Relaxed structures from a DFT study of O at the coincidence interface of Ru(0001) with β-Si3N4(0001)

They can include metastable forms and reference structures, such as a clean host or a free molecule. Learned potentials proposed many of the starting structures, and made any amorphous part.

A slab (N96ORu150Si72), relaxed in r2SCAN with the first 67 atoms held:
319
Lattice="13.5215 0 0 -6.7608 11.71 0 0 0 35.77" pbc="T T F"
N 11.282 1.07 15.294
N 2.063 1.39 15.295
N 6.953 1.432 15.294
N 4.525 4.998 15.295
N 0.169 5.326 15.295
N 8.827 5.316 15.28
N -2.257 8.893 15.28
N 2.044 9.211 15.294
N 6.948 9.215 15.28
Si 5.221 1.648 15.429
Si -1.186 2.462 15.429
Si 9.543 3.704 15.356
Si -1.563 5.524 15.421
Si 5.563 6.399 15.421
Si 2.723 7.604 15.429
Si 5.194 9.401 15.356
Si -1.219 10.318 15.356
Si -4.003 11.5 15.421
N 4.496 0.027 15.486
N -2.228 3.9 15.486
N 4.488 7.787 15.486
N 9.013 0.001 16.692
Si 10.805 0.17 16.692
Si 7.971 1.469 16.692
N 8.974 2.833 16.679
N 2.252 3.904 16.69
Si 8.375 6.158 16.708
N -4.508 7.808 16.66
Si -2.761 8.08 16.708
Si 7.904 9.185 16.708
Si 1.502 10.075 16.692
N -0.181 10.261 16.679
N 4.724 10.329 16.679
Si 1.597 2.174 16.758
N -0.166 2.264 16.848
N 4.882 2.631 16.848
Si 4.079 4.202 16.758
Si 1.082 5.337 16.758
N 2.041 6.818 16.848
N -2.109 6.414 16.856
N 6.606 6.427 16.856
N -4.501 10.583 16.856
Ru -3.128 5.488 18.645
Ru 6.313 7.772 18.645
Ru -3.189 10.163 18.645
Ru 2.24 0.791 18.666
Ru -0.457 0.888 18.69
Ru 6.22 3.066 18.69
Ru 9.002 3.11 18.708
Ru 4.955 5.45 18.666
Ru 7.588 5.405 18.734
Ru -0.438 5.472 18.666
Ru -1.716 7.775 18.734
Ru 0.995 7.76 18.69
Ru -0.434 10.147 18.708
Ru -5.877 10.243 18.734
Ru 4.95 10.166 18.708
Ru 4.944 0.763 18.763
Ru 3.578 3.05 18.85
Ru -1.814 3.144 18.763
Ru 0.849 3.183 18.85
Ru 2.329 5.48 18.85
Ru -4.508 7.808 18.815
Ru 3.627 7.806 18.763
Ru 7.614 0.785 18.866
Ru 10.392 0.82 18.866
Ru 2.272 10.108 18.866
O -0.274 10.104 5.307
N 4.506 0.002 6.52
N -2.252 3.911 6.507
N 4.537 7.78 6.497
Si -1.203 10.176 6.573
N 11.26 1.072 6.71
N 2.018 1.389 6.731
N 6.973 1.473 6.721
N 4.496 4.952 6.712
N 0.215 5.298 6.718
N 8.811 5.337 6.705
N -2.298 8.91 6.745
N 6.978 9.211 6.707
N 2.181 9.258 6.748
Si 5.378 1.41 6.929
Si 12.087 2.421 6.944
Si 9.571 3.944 6.933
Si -1.37 5.365 6.937
Si 5.336 6.295 6.934
Si 2.839 7.821 6.934
Si 5.392 9.247 6.929
Si 2.859 0.034 6.95
Si 10.761 0.184 8.047
Si 7.985 9.237 8.05
Si 1.514 10.11 8.034
N 9.016 0.009 8.091
Si 7.977 1.425 8.054
Si 1.539 2.278 8.06
N 2.256 3.889 8.095
Si 4.008 4.067 8.055
Si 1.227 5.314 8.057
Si 8.299 6.198 8.053
N 9.007 7.804 8.098
Si -2.763 8.012 8.062
N -0.235 10.29 8.106
N 4.718 10.252 8.144
N 4.704 2.431 8.155
N -0.238 2.523 8.166
N 9.068 2.854 8.151
N -2.06 6.35 8.156
N 6.526 6.407 8.159
N 2.303 6.74 8.156
N -4.451 10.646 8.163
Si -1.211 10.25 9.527
N 4.51 0.002 9.573
N 11.295 1.003 9.577
N 1.98 1.419 9.591
N 7.006 1.479 9.581
Si 5.247 1.614 9.616
Si -1.221 2.45 9.623
Si 9.496 3.737 9.609
N -2.251 3.908 9.572
N 4.534 4.9 9.58
N 8.743 5.33 9.575
N 0.25 5.376 9.582
Si -1.506 5.529 9.617
Si 5.536 6.35 9.617
Si 2.728 7.648 9.611
N 4.509 7.806 9.562
N -2.235 8.809 9.576
N 1.986 9.236 9.575
N 7.008 9.281 9.574
Si 5.252 9.429 9.603
Si -4.015 11.535 9.62
Si 10.766 0.182 11.001
Si 7.976 1.427 11.002
Si 1.534 2.289 11.012
N 9.016 2.866 11.036
N 2.254 3.902 11.041
Si 4.011 4.082 11.008
Si 1.222 5.335 11.009
Si 8.293 6.198 10.998
N 9.013 7.805 11.023
Si -2.75 7.993 10.995
Si 7.982 9.237 10.997
Si 1.518 10.094 10.991
N -0.239 10.275 11.008
N 4.739 10.278 11.033
N 2.251 11.708 11.036
N -0.228 2.469 11.059
N 4.737 2.471 11.055
N -2.021 6.375 11.053
N 6.53 6.37 11.052
N 2.254 6.772 11.052
N -4.508 10.672 11.058
N 8.77 5.326 12.448
N -2.239 8.838 12.447
N 6.986 9.257 12.447
Si -1.216 10.285 12.443
N 4.503 0.003 12.516
N 11.288 1.03 12.456
N 2.009 1.421 12.467
N 6.984 1.457 12.457
Si 5.222 1.616 12.495
Si -1.213 2.474 12.498
Si 9.514 3.719 12.466
N -2.251 3.906 12.515
N 4.524 4.934 12.463
N 0.226 5.357 12.463
Si -1.533 5.52 12.493
Si 5.543 6.377 12.493
Si 2.745 7.623 12.493
N 4.506 7.804 12.512
N 2.001 9.226 12.453
Si 5.224 9.418 12.463
Si -4.01 11.525 12.494
N 9.013 0 13.934
Si 10.775 0.178 13.875
Si 7.977 1.438 13.875
Si 1.535 2.288 13.889
N 9.02 2.868 13.903
N 2.253 3.905 13.941
Si 4.012 4.091 13.887
Si 1.212 5.335 13.888
Si 8.294 6.197 13.866
N -2.03 6.38 13.948
N 6.538 6.376 13.948
N -4.508 7.808 13.911
Si -2.752 7.992 13.865
Si 7.978 9.236 13.866
Si 1.52 10.093 13.872
N -0.237 10.283 13.896
N 4.733 10.272 13.902
N -0.22 2.464 13.953
N 4.736 2.484 13.952
N 2.242 6.766 13.951
N -4.511 10.667 13.95
Ru 0.914 1.538 20.807
Ru 3.59 1.503 20.829
Ru 6.285 1.566 20.815
Ru 11.734 1.576 20.816
Ru -0.495 3.942 20.828
Ru 4.968 3.925 20.807
Ru 7.649 3.888 20.797
Ru 10.339 3.92 20.77
Ru 0.873 6.242 20.806
Ru 9.009 6.203 20.791
Ru 3.66 6.261 20.828
Ru -3.118 8.604 20.791
Ru -0.434 8.584 20.797
Ru 2.259 8.562 20.817
Ru 4.985 8.601 20.77
Ru 7.626 8.609 20.791
Ru -1.806 10.896 20.768
Ru 6.304 10.945 20.795
Ru 8.99 1.581 20.888
Ru 2.252 3.902 20.856
Ru -1.829 6.235 20.87
Ru 6.312 6.271 20.871
Ru -4.489 10.912 20.869
Ru 0.894 10.897 20.888
Ru 3.635 10.937 20.889
Ru 2.248 0.774 22.944
Ru 0.883 3.118 22.949
Ru 3.618 3.111 22.948
Ru -0.456 5.472 22.944
Ru 2.256 5.483 22.947
Ru 4.964 5.466 22.944
Ru 7.664 5.462 22.939
Ru 10.348 5.46 22.947
Ru -1.802 7.811 22.94
Ru 6.312 7.825 22.947
Ru -3.144 10.14 22.947
Ru 7.656 10.149 22.94
Ru 4.962 0.764 22.965
Ru 7.645 0.777 22.958
Ru 10.368 0.797 22.958
Ru 13.065 0.784 22.955
Ru 6.306 3.118 22.954
Ru 9.012 3.145 22.954
Ru 11.701 3.128 22.965
Ru -4.509 7.807 22.959
Ru 0.906 7.809 22.954
Ru 3.616 7.819 22.965
Ru -0.471 10.138 22.954
Ru 2.265 10.14 22.957
Ru 4.976 10.14 22.954
Ru 0.903 1.562 25.111
Ru 3.601 1.56 25.11
Ru 6.306 1.563 25.115
Ru 9.011 1.561 25.114
Ru 11.721 1.56 25.116
Ru -0.451 3.904 25.11
Ru 2.252 3.902 25.088
Ru 4.954 3.904 25.111
Ru 7.659 3.904 25.107
Ru 10.361 3.906 25.112
Ru -1.807 6.244 25.116
Ru 0.899 6.24 25.112
Ru 3.606 6.241 25.11
Ru 6.31 6.246 25.115
Ru 9.01 6.243 25.104
Ru -3.155 8.584 25.102
Ru -0.453 8.583 25.107
Ru 2.25 8.58 25.115
Ru 4.961 8.588 25.113
Ru 7.661 8.588 25.103
Ru -4.507 10.924 25.117
Ru -1.806 10.922 25.113
Ru 0.901 10.925 25.116
Ru 3.605 10.928 25.116
Ru 6.311 10.928 25.109
Ru -0.449 0.778 27.248
Ru 2.252 0.778 27.237
Ru 7.661 0.778 27.241
Ru 10.364 0.778 27.241
Ru 0.9 3.12 27.241
Ru 3.604 3.119 27.241
Ru 6.307 3.121 27.248
Ru 9.011 3.121 27.241
Ru -0.452 5.461 27.237
Ru 2.252 5.462 27.24
Ru 4.956 5.462 27.236
Ru 7.662 5.463 27.24
Ru 10.362 5.464 27.242
Ru -1.807 7.804 27.24
Ru 0.898 7.801 27.249
Ru 6.311 7.805 27.243
Ru -3.157 10.142 27.243
Ru -0.452 10.143 27.241
Ru 2.252 10.145 27.242
Ru 4.958 10.147 27.242
Ru 7.661 10.143 27.24
Ru 4.955 0.776 27.25
Ru 11.716 3.121 27.251
Ru 3.606 7.803 27.251
Ru 9.013 7.803 27.253
Ru 0.899 1.562 29.289
Ru 3.604 1.557 29.288
Ru 6.309 1.56 29.288
Ru 9.012 1.558 29.289
Ru 11.718 1.557 29.288
Ru -0.453 3.899 29.288
Ru 2.253 3.9 29.281
Ru 4.953 3.898 29.288
Ru 7.662 3.9 29.287
Ru 10.363 3.902 29.288
Ru -1.804 6.242 29.294
Ru 0.903 6.241 29.288
Ru 3.604 6.242 29.288
Ru 6.307 6.242 29.293
Ru 9.012 6.242 29.29
Ru -3.156 8.584 29.291
Ru -0.454 8.585 29.288
Ru 2.25 8.581 29.288
Ru 4.959 8.585 29.289
Ru 7.66 8.584 29.29
Ru -4.509 10.928 29.294
Ru -1.806 10.924 29.288
Ru 0.901 10.927 29.289
Ru 3.603 10.927 29.289
Ru 6.31 10.924 29.288
